Relaxed structures from a DFT study of one Cl2 molecule in amorphous silicon oxycarbide with 9% C and no H (modelled as Si42C10O64)

They can include metastable forms, forms that only their symmetry keeps from distorting, and reference structures, such as a clean host or a free molecule. Many lattices were held, and may come from another functional. Learned potentials proposed many of the starting structures, and made any amorphous part.

A cell of the film with one added Cl2 (10 C, 2 Cl, 64 O and 42 Si atoms), relaxed in r2SCAN+rVV10:
118
Lattice="11.5211 0.0333 0.2848 0.0338 11.5168 0.5109 0.2905 0.5199 11.7174" pbc="T T T"
O 0.251 8.833 0.475
Si 11.065 0.726 0.598
Si 7.92 7.414 0.648
O 4.879 2.655 0.843
C 4.299 5.516 0.865
O 9.727 1.334 1.317
O 1.622 4.455 1.405
O 11.359 6.432 1.44
Si 0.415 3.327 1.496
O 6.973 4.505 1.5
O 2.722 1.249 1.591
Si 9.976 5.593 1.616
O 6.615 7.093 1.563
O 8.79 8.418 1.599
Si 5.886 5.7 1.867
O 10.469 4.092 1.951
Si 0.53 9.29 1.998
Si 3.993 2.144 2.095
Si 2.949 5.117 2.134
C 0.265 11.12 2.176
O 7.413 1.41 2.349
Si 1.493 0.653 2.522
O 1.987 8.842 2.528
Si 8.924 1.035 2.667
O 9.27 6.246 2.917
O 4.885 1.133 2.996
C 0.759 2.312 3.077
O 2.59 6.434 3.058
Si 9.21 7.878 3.099
C 3.578 3.66 3.152
O 5.547 5.603 3.447
Si 6.331 1.61 3.518
C 10.761 8.683 3.621
O 9.069 10.973 3.583
Si 2.471 7.912 3.769
Si 10.582 10.488 3.842
O 6.312 3.164 3.874
O 9.557 1.733 3.988
Si 2.094 3.192 4.095
Si 5.1 4.182 4.114
O 2.184 11.199 4.183
O 8.102 8.052 4.256
O 3.904 8.534 4.26
Si 10.899 2.358 4.622
O 1.402 4.551 4.686
O 6.808 0.809 4.801
O 10.44 3.851 5.086
O 2.561 2.187 5.298
Si 11.196 8 5.343
C 1.425 8.423 5.334
Si 1.356 10.338 5.312
O 11.303 10.826 5.271
O 11.011 6.385 5.413
O 5.038 4.294 5.72
Si 11.498 4.887 5.712
O 3.602 6.458 5.685
O 5.899 7.703 5.655
Si 4.331 7.936 5.708
Si 7.378 8.286 5.659
O 7.342 9.869 5.921
O 11.566 1.708 5.993
Si 1.555 1.353 6.26
O 4.965 10.895 6.42
Si 6.561 11.189 6.378
Si 4.164 5.259 6.639
O 10.344 8.593 6.632
O 8.075 7.575 6.936
C 1.927 11.057 6.883
O 0.259 4.549 6.999
O 2.948 4.397 7.211
Cl 8.09 4.86 7.235
Si 1.867 8.049 7.196
Cl 7.83 2.887 7.253
C 3.677 8.613 7.369
Si 3.705 10.546 7.387
O 1.837 1.761 7.811
O 4.99 6.042 7.787
O 1.638 6.557 7.81
Si 9.243 8.293 7.806
O 7.213 11.699 7.763
Si 1.568 4.925 7.875
O 0.871 8.947 8.184
Si 0.91 10.552 8.388
Si 4.633 7.447 8.53
O 8.702 9.647 8.522
O 3.966 11.558 8.687
Si 2.65 0.791 8.874
O 11.044 11.416 8.879
O 9.696 7.254 8.955
O 5.998 8.17 9.03
Si 7.835 10.928 9.043
O 1.563 4.192 9.302
O 10.456 2.413 9.517
Si 10.289 0.787 9.551
O 1.756 10.998 9.722
O 3.856 6.948 9.865
O 6.518 10.547 9.934
O 8.764 11.91 9.917
O 10.712 5.045 10.019
O 2.842 1.782 10.113
Si 10.269 6.583 10.311
Si 6.228 9.031 10.394
Si 2.198 3.261 10.475
Si 10.525 3.567 10.686
O 11.618 7.453 10.658
O 3.579 4.104 10.815
O 6.468 4.733 10.868
O 7.649 8.631 11.04
O 8.984 3.694 11.341
Si 3.98 7.385 11.429
O 4.957 8.724 11.376
C 0.584 2.948 11.537
O 10.929 11.903 11.519
Si 4.97 4.476 11.589
Si 7.93 4.887 11.713
Si 0.837 7.822 11.742
C 9.133 6.412 11.809
O 2.436 7.674 11.808

A cell of the film with one added Cl2 (10 C, 2 Cl, 64 O and 42 Si atoms), relaxed in r2SCAN+rVV10:
118
Lattice="11.5211 0.0333 0.2848 0.0338 11.5168 0.5109 0.2905 0.5199 11.7174" pbc="T T T"
O 0.25 8.834 0.475
Si 11.067 0.724 0.6
Si 7.921 7.419 0.649
O 4.88 2.659 0.831
C 4.296 5.523 0.867
O 9.73 1.335 1.318
O 1.621 4.457 1.403
O 11.364 6.433 1.437
Si 0.416 3.328 1.494
O 6.974 4.511 1.513
O 2.722 1.25 1.587
Si 9.981 5.596 1.617
O 6.615 7.098 1.563
O 8.794 8.42 1.599
Si 5.884 5.708 1.869
O 10.471 4.093 1.95
Si 0.529 9.289 1.999
Si 3.995 2.146 2.085
Si 2.947 5.121 2.131
C 0.266 11.119 2.177
O 7.415 1.412 2.349
Si 1.495 0.653 2.52
O 1.986 8.842 2.528
Si 8.925 1.037 2.668
O 9.277 6.247 2.919
O 4.887 1.135 2.985
C 0.76 2.313 3.074
C 3.578 3.66 3.143
O 2.584 6.433 3.06
Si 9.21 7.879 3.099
O 5.54 5.61 3.448
Si 6.331 1.613 3.516
C 10.761 8.685 3.622
O 9.071 10.976 3.586
Si 2.469 7.912 3.77
Si 10.583 10.489 3.845
O 6.309 3.168 3.869
O 9.558 1.739 3.988
Si 2.1 3.188 4.09
Si 5.096 4.185 4.106
O 2.185 11.202 4.184
O 8.098 8.045 4.251
O 3.901 8.534 4.26
Si 10.902 2.361 4.62
O 1.405 4.544 4.683
O 6.804 0.821 4.804
O 10.436 3.851 5.095
O 2.568 2.182 5.291
Si 11.196 8 5.345
C 1.425 8.424 5.336
Si 1.358 10.339 5.314
O 11.304 10.827 5.273
O 11.018 6.383 5.401
O 5.895 7.699 5.649
O 5.028 4.296 5.711
Si 11.505 4.888 5.707
O 3.595 6.46 5.69
Si 4.329 7.935 5.708
Si 7.376 8.28 5.656
O 7.338 9.865 5.9
O 11.572 1.709 5.989
Si 1.561 1.353 6.256
O 4.973 10.899 6.428
Si 6.572 11.189 6.375
Si 4.159 5.256 6.638
O 10.343 8.578 6.637
O 8.068 7.558 6.925
C 1.932 11.058 6.885
O 0.249 4.558 6.999
O 2.935 4.399 7.203
Si 1.869 8.053 7.199
C 3.68 8.612 7.371
Si 3.712 10.546 7.39
O 7.245 11.684 7.747
O 1.837 1.765 7.809
O 4.996 6.035 7.781
O 1.633 6.561 7.813
Si 9.231 8.269 7.801
Cl 7.531 3.545 7.87
Si 1.562 4.931 7.875
O 0.875 8.951 8.188
Si 0.91 10.556 8.389
Cl 5.837 2.737 8.501
Si 4.641 7.441 8.527
O 8.707 9.626 8.528
O 3.965 11.557 8.694
Si 2.647 0.794 8.873
O 9.687 7.225 8.948
O 11.046 11.421 8.878
O 6.007 8.158 9.028
Si 7.842 10.919 9.032
O 1.558 4.196 9.301
O 10.442 2.411 9.522
Si 10.286 0.782 9.555
O 1.751 11.008 9.728
O 3.863 6.94 9.861
O 6.519 10.542 9.919
O 8.764 11.9 9.919
O 10.705 5.038 10.024
O 2.859 1.797 10.101
Si 10.265 6.58 10.312
Si 6.233 9.03 10.387
Si 2.198 3.268 10.473
Si 10.517 3.562 10.695
O 11.612 7.454 10.655
O 3.571 4.118 10.82
O 6.471 4.767 10.883
O 7.652 8.634 11.04
O 8.978 3.696 11.355
Si 3.981 7.388 11.424
O 4.959 8.726 11.367
C 0.584 2.945 11.536
O 10.93 11.901 11.521
Si 4.968 4.487 11.587
Si 7.931 4.897 11.727
Si 0.836 7.825 11.737
C 9.134 6.414 11.813
O 2.435 7.68 11.796

A cell of the film with one added Cl2 (10 C, 2 Cl, 64 O and 42 Si atoms), relaxed in r2SCAN+rVV10:
118
Lattice="11.5211 0.0333 0.2848 0.0338 11.5168 0.5109 0.2905 0.5199 11.7174" pbc="T T T"
O 0.248 8.833 0.474
Si 11.069 0.722 0.602
Si 7.924 7.42 0.63
O 4.879 2.663 0.838
C 4.293 5.523 0.862
Cl 6.228 10.734 1.071
O 9.73 1.334 1.316
O 1.621 4.456 1.401
O 11.359 6.431 1.433
Si 0.415 3.327 1.496
O 6.963 4.507 1.504
O 6.62 7.089 1.537
O 2.736 1.246 1.599
Si 9.975 5.594 1.614
O 8.799 8.414 1.586
Si 5.881 5.71 1.861
O 10.47 4.092 1.952
Si 0.524 9.289 1.999
Si 3.998 2.158 2.095
Si 2.945 5.122 2.13
C 0.268 11.119 2.18
O 7.434 1.471 2.367
Si 1.502 0.651 2.523
O 1.978 8.836 2.534
Cl 5.314 9.81 2.577
Si 8.931 1.044 2.671
O 9.27 6.247 2.914
O 4.895 1.183 3.021
C 0.769 2.313 3.077
C 3.58 3.674 3.148
O 2.576 6.43 3.063
Si 9.204 7.88 3.09
O 5.538 5.627 3.442
Si 6.346 1.65 3.532
C 10.755 8.685 3.619
O 9.065 10.979 3.579
Si 2.446 7.903 3.777
Si 10.577 10.49 3.844
O 6.328 3.203 3.891
O 9.577 1.725 3.995
Si 2.105 3.191 4.095
Si 5.1 4.204 4.111
O 8.092 8.054 4.241
O 2.186 11.193 4.186
O 3.875 8.536 4.282
Si 10.914 2.358 4.625
O 1.41 4.545 4.692
O 6.816 0.829 4.803
O 10.442 3.846 5.097
O 2.575 2.184 5.294
Si 11.188 7.995 5.34
C 1.416 8.419 5.341
Si 1.353 10.337 5.316
O 11.301 10.825 5.273
O 11.015 6.378 5.397
O 5.89 7.722 5.636
Si 7.376 8.292 5.649
O 5.032 4.302 5.718
Si 11.505 4.886 5.711
O 3.593 6.461 5.689
Si 4.324 7.936 5.726
O 7.35 9.875 5.91
O 11.581 1.708 5.995
Si 1.57 1.351 6.26
O 4.981 10.896 6.43
Si 6.579 11.201 6.374
Si 4.155 5.259 6.639
O 10.338 8.574 6.63
O 8.062 7.556 6.913
C 1.934 11.055 6.885
O 0.254 4.559 7.002
O 2.941 4.397 7.213
Si 1.863 8.051 7.204
C 3.676 8.612 7.38
Si 3.716 10.547 7.392
O 7.253 11.719 7.741
O 1.847 1.762 7.811
O 4.996 6.035 7.779
O 1.638 6.558 7.818
Si 9.226 8.262 7.792
Si 1.563 4.928 7.881
O 0.868 8.95 8.188
Si 0.911 10.555 8.39
Si 4.637 7.435 8.533
O 8.711 9.629 8.504
O 3.969 11.559 8.692
Si 2.654 0.79 8.878
O 9.682 7.223 8.943
O 11.045 11.418 8.882
O 6.008 8.137 9.029
Si 7.846 10.918 9.009
O 1.559 4.189 9.304
O 10.431 2.403 9.525
Si 10.282 0.773 9.561
O 1.757 11 9.725
O 3.851 6.929 9.859
O 6.507 10.525 9.857
O 8.761 11.879 9.929
O 10.707 5.034 10.022
O 2.843 1.782 10.117
Si 10.263 6.575 10.306
Si 6.234 9.028 10.378
Si 2.197 3.26 10.476
Si 10.517 3.559 10.694
O 11.607 7.454 10.652
O 3.576 4.106 10.813
O 6.467 4.739 10.868
O 7.66 8.632 11.017
O 8.977 3.692 11.351
Si 3.976 7.386 11.419
O 4.955 8.719 11.35
C 0.583 2.943 11.538
O 10.931 11.896 11.525
Si 4.966 4.484 11.587
Si 7.926 4.889 11.721
Si 0.831 7.824 11.735
C 9.132 6.409 11.805
O 2.431 7.679 11.794

A cell of the film with one added Cl2 (10 C, 2 Cl, 64 O and 42 Si atoms), relaxed in r2SCAN+rVV10:
118
Lattice="12.1767 0.158 0.2167 0.1586 11.6059 -0.4266 0.2166 -0.4225 12.1184" pbc="T T T"
Si 0.809 10.447 -0.284
Si 2.371 4.04 0.125
O 7.179 9.498 0.175
Si 4.468 6.006 0.276
C 4.894 7.83 0.524
C 3.712 2.784 0.559
Si 3.101 8.58 0.642
Si 11.927 4.821 0.835
Si 5.443 3.281 0.931
O 3.47 0.129 1.018
O 10.742 5.885 1.02
O 6.441 1.97 1.053
C 11.387 3.039 1.129
C 1.683 7.435 1.109
Si 9.44 2.858 1.224
O 0.526 10.082 1.269
C 8.329 4.489 1.395
Si 7.709 9.876 1.629
C 1.283 4.52 1.68
O 7.564 11.441 1.678
Si 3.144 1.523 1.784
O 3.797 5.738 1.825
O 3.149 9.622 1.887
Si 9.54 5.651 2.026
Si 0.565 8.633 1.987
O 9.257 9.66 2.023
O 1.58 1.728 2.194
O 11.286 8.122 2.236
Si 7.287 1.386 2.345
Si 2.217 6.039 2.275
Si 5.736 7.736 2.301
Si 0.518 2.954 2.388
O 8.931 7.073 2.421
O 8.777 2.034 2.487
O 5.696 3.869 2.456
O 6.391 6.296 2.583
O 6.897 8.844 2.563
Si 6.995 4.789 2.729
Si 9.812 8.374 2.793
O 5.245 10.835 2.985
O 3.933 1.545 3.2
Si 4.064 9.737 3.195
O 10.196 4.91 3.328
O 4.636 8.225 3.419
O 0.943 8.848 3.552
O 6.492 1.494 3.769
O 2 6.52 3.845
Si 5.086 0.748 4.015
O 12.212 3.086 4.162
O 7.707 4.548 4.178
O 9.784 8.442 4.403
O 3.158 10.316 4.371
Si 9.269 4.616 4.643
Si 1.129 7.679 4.66
O 9.825 3.234 5.283
O 11.892 7.141 5.274
Cl 3.441 3.819 5.43
O 9.516 5.935 5.545
Si 10.298 7.367 5.501
Si 3.481 11.401 5.532
O 4.707 0.566 5.595
Si 11.418 2.981 5.581
Cl 4.394 5.515 5.824
O 2.16 0.915 5.951
O 1.712 8.429 5.993
O 11.765 1.587 6.351
O 11.793 4.147 6.652
O 9.946 8.025 6.915
O 3.351 10.458 6.858
O 0.818 10.902 6.93
Si 0.884 0.88 6.96
Si 1.91 9.67 7.049
Si 11.147 4.538 8.098
O 1.34 1.831 8.197
O 9.595 4.022 8.247
O 11.293 6.144 8.206
Si 10.332 7.428 8.355
O 1.86 9.055 8.536
O 2.363 4.349 8.8
O 7.05 3.348 9.128
O 11.035 8.697 9.062
Si 1.334 3.12 9.219
O 4.967 4.927 9.175
O 9.031 6.891 9.164
O 3.367 6.974 9.216
Si 8.664 3.268 9.348
O 11.995 3.849 9.283
O 9.141 1.715 9.452
Si 3.439 5.349 9.539
Si 2.318 8.128 9.763
O 4.658 2.466 9.966
Si 5.71 3.725 9.983
O 9.881 10.941 10.078
O 6.88 7.848 10.223
O 1.149 7.168 10.39
Si 10.57 9.499 10.384
O 3.615 0.144 10.582
Si 8.418 7.407 10.565
Si 9.891 0.936 10.657
O 11.475 1.304 10.657
O 8.864 3.979 10.791
Si 3.559 1.728 10.925
C 1.813 2.464 10.91
O 5.307 9.817 11.004
O 9.498 8.514 11.092
C 2.666 9.207 11.274
O 11.888 9.714 11.257
Si 3.902 10.568 11.258
O 0.51 4.941 11.361
C 3.182 5.204 11.367
Si 6.116 8.512 11.498
Si 0.37 1.467 11.629
Si 1.576 6.161 11.597
O 8.238 6.279 11.719
C 6.061 4.262 11.797
Si 7.909 4.69 11.914
O 0.967 0.023 12.102
O 9.285 1.484 12.061

A cell of the film with one added Cl2 (10 C, 2 Cl, 64 O and 42 Si atoms), relaxed in r2SCAN+rVV10:
118
Lattice="12.1767 0.158 0.2167 0.1586 11.6059 -0.4266 0.2166 -0.4225 12.1184" pbc="T T T"
Si 0.808 10.445 -0.277
Si 2.371 4.037 0.131
O 7.172 9.511 0.171
Si 4.47 6.005 0.276
C 4.895 7.829 0.519
C 3.713 2.781 0.56
Si 3.104 8.582 0.65
Si 11.93 4.818 0.843
Si 5.445 3.277 0.931
O 3.476 0.128 1.021
O 10.747 5.886 1.025
O 6.44 1.965 1.058
C 11.387 3.036 1.135
C 1.686 7.432 1.117
Si 9.439 2.856 1.228
O 0.528 10.081 1.276
C 8.333 4.488 1.393
Si 7.707 9.877 1.626
C 1.285 4.517 1.689
O 7.565 11.441 1.691
Si 3.147 1.521 1.788
O 3.8 5.734 1.825
O 3.152 9.624 1.893
Si 9.542 5.651 2.027
Si 0.567 8.63 1.992
O 9.256 9.656 2.015
O 1.582 1.724 2.195
O 11.286 8.122 2.237
Si 2.223 6.037 2.283
Si 5.739 7.734 2.295
Si 7.284 1.386 2.354
Si 0.518 2.948 2.394
O 8.932 7.072 2.425
O 8.772 2.037 2.493
O 5.701 3.867 2.454
O 6.394 6.292 2.564
O 6.896 8.843 2.559
Si 6.998 4.789 2.723
Si 9.812 8.375 2.792
O 5.242 10.833 3.002
O 3.935 1.552 3.205
Si 4.066 9.728 3.206
O 10.198 4.91 3.33
O 4.632 8.213 3.407
O 0.947 8.84 3.556
O 6.488 1.492 3.779
O 2.019 6.513 3.86
Si 5.08 0.748 4.026
O 12.207 3.077 4.167
O 7.706 4.557 4.178
O 9.788 8.447 4.402
O 3.159 10.3 4.386
Si 9.269 4.618 4.642
Si 1.131 7.671 4.664
O 9.82 3.236 5.287
O 11.892 7.126 5.261
O 9.509 5.939 5.547
Si 10.301 7.37 5.498
Si 3.465 11.402 5.534
O 4.688 0.576 5.604
Si 11.412 2.976 5.586
O 2.132 0.897 5.952
O 1.694 8.427 6.003
Cl 6.675 7.152 6.197
O 11.745 1.583 6.363
O 11.792 4.143 6.655
Cl 5.374 8.581 6.672
O 9.972 8.031 6.915
O 3.329 10.469 6.875
O 0.796 10.897 6.947
Si 0.865 0.873 6.969
Si 1.888 9.667 7.06
Si 11.145 4.536 8.102
O 1.329 1.826 8.203
O 9.592 4.022 8.246
O 11.298 6.141 8.209
Si 10.34 7.429 8.356
O 1.854 9.05 8.546
O 2.358 4.342 8.804
O 7.05 3.346 9.127
O 11.041 8.695 9.07
Si 1.328 3.114 9.226
O 4.96 4.921 9.17
O 9.035 6.892 9.159
O 3.357 6.965 9.223
Si 8.663 3.266 9.348
O 11.989 3.846 9.29
O 9.142 1.714 9.454
Si 3.433 5.342 9.544
Si 2.314 8.124 9.772
O 4.656 2.461 9.964
Si 5.707 3.722 9.98
O 9.882 10.94 10.081
O 6.881 7.847 10.22
O 1.144 7.167 10.403
Si 10.569 9.498 10.389
O 3.609 0.142 10.583
Si 8.419 7.405 10.559
Si 9.891 0.935 10.661
O 11.474 1.303 10.663
O 8.864 3.977 10.79
Si 3.558 1.726 10.927
C 1.812 2.461 10.915
O 5.301 9.813 10.994
O 9.494 8.513 11.092
C 2.664 9.205 11.281
O 11.884 9.713 11.268
Si 3.901 10.566 11.26
O 0.514 4.935 11.369
C 3.181 5.199 11.371
Si 6.115 8.512 11.492
Si 0.369 1.464 11.636
Si 1.577 6.157 11.606
O 8.239 6.278 11.715
C 6.062 4.26 11.795
Si 7.91 4.689 11.913
O 0.966 0.021 12.108
O 9.285 1.482 12.065

A cell of the film with one added Cl2 (10 C, 2 Cl, 64 O and 42 Si atoms), relaxed in r2SCAN+rVV10:
118
Lattice="12.1767 0.158 0.2167 0.1586 11.6059 -0.4266 0.2166 -0.4225 12.1184" pbc="T T T"
Si 0.805 10.441 -0.286
Si 2.369 4.036 0.125
O 7.178 9.493 0.175
Si 4.467 6.002 0.274
C 4.892 7.826 0.524
C 3.71 2.781 0.557
Si 3.1 8.577 0.644
Si 11.925 4.817 0.835
Si 5.442 3.277 0.929
O 3.467 0.128 1.022
O 10.739 5.881 1.017
O 6.437 1.965 1.052
C 11.383 3.035 1.128
C 1.682 7.429 1.11
Si 9.436 2.855 1.223
O 0.52 10.074 1.267
C 8.325 4.485 1.391
Si 7.708 9.873 1.629
C 1.281 4.516 1.682
O 7.565 11.437 1.678
Si 3.143 1.524 1.785
O 3.795 5.732 1.823
O 3.144 9.621 1.886
Si 9.536 5.646 2.023
Si 0.564 8.626 1.987
O 9.257 9.654 2.02
O 1.577 1.725 2.189
O 11.285 8.115 2.238
Si 7.284 1.382 2.345
Si 2.217 6.035 2.275
Si 5.735 7.735 2.303
Si 0.513 2.948 2.388
O 8.929 7.068 2.42
O 8.772 2.033 2.486
O 5.694 3.867 2.452
O 6.389 6.294 2.582
O 6.895 8.844 2.565
Si 6.992 4.787 2.728
Si 9.81 8.368 2.792
O 5.237 10.838 2.982
O 3.931 1.557 3.202
Si 4.059 9.738 3.195
O 10.193 4.901 3.322
O 4.631 8.226 3.415
O 0.949 8.836 3.55
O 6.488 1.49 3.769
O 2.011 6.506 3.854
Si 5.079 0.75 4.016
O 12.21 3.081 4.163
O 7.707 4.545 4.176
O 9.783 8.435 4.401
O 3.156 10.317 4.372
Si 9.268 4.608 4.639
Si 1.134 7.672 4.662
O 9.822 3.225 5.28
O 11.895 7.138 5.276
O 9.526 5.924 5.542
Si 10.299 7.36 5.497
Si 3.478 11.401 5.535
O 4.702 0.572 5.596
Si 11.414 2.971 5.581
Cl 4.761 5.792 5.843
O 2.153 0.908 5.959
O 1.714 8.424 5.994
O 11.757 1.577 6.352
Cl 6.255 6.881 6.563
O 11.792 4.138 6.652
O 9.931 8.015 6.91
O 3.351 10.456 6.86
O 0.814 10.893 6.935
Si 0.877 0.871 6.963
Si 1.912 9.665 7.05
Si 11.142 4.533 8.096
O 1.327 1.825 8.202
O 9.59 4.017 8.243
O 11.286 6.139 8.201
Si 10.324 7.423 8.35
O 1.859 9.05 8.537
O 2.359 4.341 8.798
O 7.046 3.343 9.124
O 11.028 8.692 9.055
Si 1.327 3.114 9.221
O 4.962 4.92 9.17
O 9.019 6.889 9.156
O 3.364 6.967 9.215
Si 8.66 3.264 9.345
O 11.989 3.85 9.286
O 9.137 1.711 9.45
Si 3.435 5.342 9.537
Si 2.317 8.123 9.763
O 4.654 2.459 9.96
Si 5.705 3.718 9.979
O 9.88 10.937 10.076
O 6.874 7.848 10.221
O 1.148 7.164 10.392
Si 10.568 9.494 10.379
O 3.611 0.14 10.584
Si 8.413 7.404 10.562
Si 9.888 0.933 10.656
O 11.471 1.302 10.657
O 8.86 3.975 10.787
Si 3.555 1.725 10.924
C 1.809 2.459 10.911
O 5.305 9.816 11.009
O 9.494 8.508 11.086
C 2.664 9.203 11.275
O 11.886 9.706 11.252
Si 3.899 10.565 11.262
O 0.51 4.936 11.362
C 3.18 5.198 11.365
Si 6.113 8.509 11.499
Si 0.366 1.463 11.63
Si 1.576 6.156 11.597
O 8.234 6.275 11.714
C 6.058 4.258 11.793
Si 7.906 4.686 11.911
O 0.96 0.017 12.102
O 9.282 1.481 12.06

A cell of the film with one added Cl2 (10 C, 2 Cl, 64 O and 42 Si atoms), relaxed in r2SCAN+rVV10:
118
Lattice="12.1767 0.158 0.2167 0.1586 11.6059 -0.4266 0.2166 -0.4225 12.1184" pbc="T T T"
Si 0.811 10.446 -0.286
Si 2.368 4.041 0.128
O 7.201 9.448 0.186
Si 4.468 6.005 0.277
C 4.892 7.826 0.53
C 3.71 2.788 0.561
Si 3.1 8.579 0.645
Si 11.925 4.823 0.836
Si 5.442 3.285 0.926
O 3.455 0.136 1.034
O 6.438 1.975 1.041
O 10.744 5.891 1.02
C 11.383 3.041 1.131
C 1.68 7.433 1.112
Si 9.436 2.861 1.22
O 0.526 10.082 1.267
C 8.329 4.495 1.39
Si 7.705 9.873 1.636
O 7.542 11.438 1.635
C 1.28 4.522 1.683
Si 3.142 1.535 1.794
O 3.795 5.733 1.824
O 3.141 9.621 1.889
Si 9.537 5.66 2.022
Si 0.564 8.633 1.986
O 9.25 9.679 2.052
O 1.576 1.734 2.198
O 11.28 8.131 2.231
Si 7.281 1.381 2.329
Si 2.218 6.039 2.278
Si 5.733 7.74 2.309
Si 0.512 2.957 2.39
O 8.928 7.084 2.41
O 8.77 2.029 2.476
O 5.7 3.872 2.45
O 6.389 6.299 2.589
O 6.888 8.853 2.58
Si 6.997 4.793 2.724
Si 9.81 8.381 2.797
O 5.23 10.841 2.978
O 3.936 1.569 3.207
Si 4.055 9.739 3.198
O 10.192 4.922 3.327
O 4.626 8.227 3.42
O 0.942 8.841 3.552
O 6.494 1.482 3.758
O 2.016 6.516 3.854
Si 5.081 0.751 4.014
O 12.206 3.091 4.164
O 7.707 4.55 4.175
O 9.787 8.434 4.406
O 3.154 10.32 4.376
Si 9.268 4.615 4.641
Si 1.134 7.676 4.662
O 9.822 3.232 5.279
O 11.898 7.131 5.274
Si 10.305 7.357 5.498
Si 3.482 11.404 5.538
O 4.706 0.571 5.595
Si 11.414 2.978 5.583
O 9.518 5.929 5.552
O 2.158 0.912 5.963
O 1.711 8.427 5.995
O 11.761 1.584 6.351
O 11.79 4.144 6.653
O 9.949 8.026 6.909
O 3.35 10.458 6.862
O 0.813 10.898 6.936
Si 0.879 0.876 6.964
Si 1.91 9.67 7.051
Cl 7.942 10.033 7.481
Si 11.142 4.54 8.098
O 1.327 1.828 8.204
O 9.588 4.028 8.243
O 11.29 6.147 8.201
Cl 6.596 11.264 8.274
Si 10.329 7.431 8.356
O 1.86 9.052 8.537
O 2.356 4.345 8.802
O 7.048 3.345 9.124
O 11.036 8.704 9.053
Si 1.325 3.117 9.223
O 4.957 4.916 9.166
O 9.025 6.897 9.157
O 3.363 6.968 9.216
Si 8.663 3.268 9.343
O 11.988 3.854 9.287
O 9.153 1.72 9.442
Si 3.433 5.344 9.541
Si 2.32 8.128 9.764
O 4.664 2.452 9.963
Si 5.707 3.721 9.979
O 9.889 10.948 10.089
O 6.869 7.854 10.221
O 1.149 7.17 10.394
Si 10.573 9.503 10.378
O 3.63 0.142 10.593
Si 8.412 7.417 10.559
Si 9.893 0.943 10.653
O 11.477 1.311 10.658
O 8.861 3.979 10.786
Si 3.559 1.728 10.93
C 1.813 2.463 10.913
O 9.503 8.515 11.083
O 5.319 9.828 11.06
O 11.894 9.71 11.25
C 2.671 9.207 11.276
Si 3.906 10.57 11.278
O 0.511 4.939 11.362
C 3.18 5.203 11.368
Si 6.119 8.504 11.51
Si 0.369 1.468 11.633
Si 1.575 6.161 11.599
O 8.236 6.281 11.707
C 6.058 4.265 11.791
Si 7.908 4.694 11.907
O 0.965 0.023 12.103
O 9.281 1.496 12.052

A cell of the film with one added Cl2 (10 C, 2 Cl, 64 O and 42 Si atoms), relaxed in r2SCAN+rVV10:
118
Lattice="12.1767 0.158 0.2167 0.1586 11.6059 -0.4266 0.2166 -0.4225 12.1184" pbc="T T T"
Si 0.789 10.47 -0.278
Si 2.36 4.065 0.134
O 7.136 9.603 0.17
Si 4.459 6.034 0.277
C 4.886 7.862 0.52
C 3.702 2.808 0.558
Si 3.092 8.611 0.647
Si 11.918 4.847 0.849
Si 5.435 3.299 0.932
O 3.462 0.155 1.013
O 10.733 5.914 1.028
O 6.431 1.986 1.068
C 11.375 3.067 1.141
C 1.675 7.461 1.118
Si 9.428 2.889 1.241
O 0.506 10.104 1.275
C 8.317 4.52 1.394
Si 7.701 9.917 1.626
C 1.275 4.546 1.694
O 7.592 11.479 1.747
Si 3.131 1.548 1.782
O 3.789 5.768 1.826
O 3.142 9.654 1.89
Si 9.531 5.672 2.033
Si 0.557 8.657 1.994
O 9.255 9.662 1.982
O 1.565 1.752 2.187
Si 2.211 6.067 2.285
Si 5.73 7.768 2.293
O 11.282 8.136 2.255
Si 7.276 1.425 2.375
Si 0.504 2.975 2.4
O 8.759 2.087 2.514
O 5.686 3.9 2.451
O 8.926 7.088 2.454
O 6.897 8.868 2.547
O 6.38 6.325 2.574
Si 6.984 4.819 2.724
Si 9.803 8.399 2.789
O 5.233 10.871 2.995
O 3.912 1.581 3.2
Si 4.058 9.766 3.2
O 10.186 4.916 3.326
O 4.635 8.256 3.413
O 0.941 8.876 3.556
O 6.457 1.545 3.783
O 2.004 6.546 3.861
Si 5.058 0.785 4.026
O 12.194 3.095 4.173
O 7.692 4.58 4.176
O 9.771 8.5 4.404
O 3.147 10.329 4.379
Si 9.253 4.644 4.641
Si 1.119 7.708 4.665
O 9.805 3.268 5.295
O 11.874 7.172 5.26
Cl 8.65 10.988 5.449
O 9.498 5.976 5.526
Si 10.283 7.405 5.496
Si 3.44 11.427 5.535
O 4.654 0.612 5.598
Si 11.395 3.001 5.591
O 2.102 0.919 5.949
O 1.685 8.454 6.005
O 11.719 1.609 6.374
O 11.782 4.17 6.656
Cl 7.651 0.933 6.789
O 9.934 8.053 6.914
O 3.314 10.491 6.867
Si 0.843 0.896 6.974
O 0.776 10.92 6.955
Si 1.879 9.697 7.062
Si 11.134 4.566 8.101
O 1.312 1.851 8.206
O 9.581 4.051 8.247
O 11.279 6.172 8.203
Si 10.316 7.455 8.356
O 1.836 9.075 8.546
O 2.348 4.366 8.806
O 7.04 3.365 9.125
O 11.011 8.725 9.068
Si 1.313 3.14 9.228
O 4.949 4.946 9.171
O 9.018 6.914 9.168
O 3.344 6.992 9.221
O 11.977 3.88 9.291
Si 8.656 3.3 9.354
O 9.14 1.755 9.481
Si 3.422 5.368 9.545
Si 2.298 8.149 9.771
O 4.645 2.486 9.963
Si 5.697 3.746 9.981
O 9.862 10.97 10.09
O 6.872 7.883 10.231
O 1.13 7.19 10.402
Si 10.548 9.527 10.391
O 3.584 0.172 10.577
Si 8.405 7.433 10.567
Si 9.88 0.964 10.679
O 11.463 1.329 10.674
O 8.849 4.025 10.789
Si 3.543 1.755 10.925
C 1.798 2.49 10.919
O 5.271 9.837 10.968
O 9.473 8.544 11.1
C 2.644 9.231 11.28
O 11.867 9.739 11.264
Si 3.877 10.594 11.25
O 0.502 4.963 11.374
C 3.17 5.228 11.373
Si 6.099 8.557 11.493
Si 0.359 1.492 11.644
Si 1.565 6.185 11.607
O 8.22 6.316 11.732
C 6.05 4.286 11.795
Si 7.895 4.724 11.918
O 0.951 0.045 12.111
O 9.274 1.507 12.085
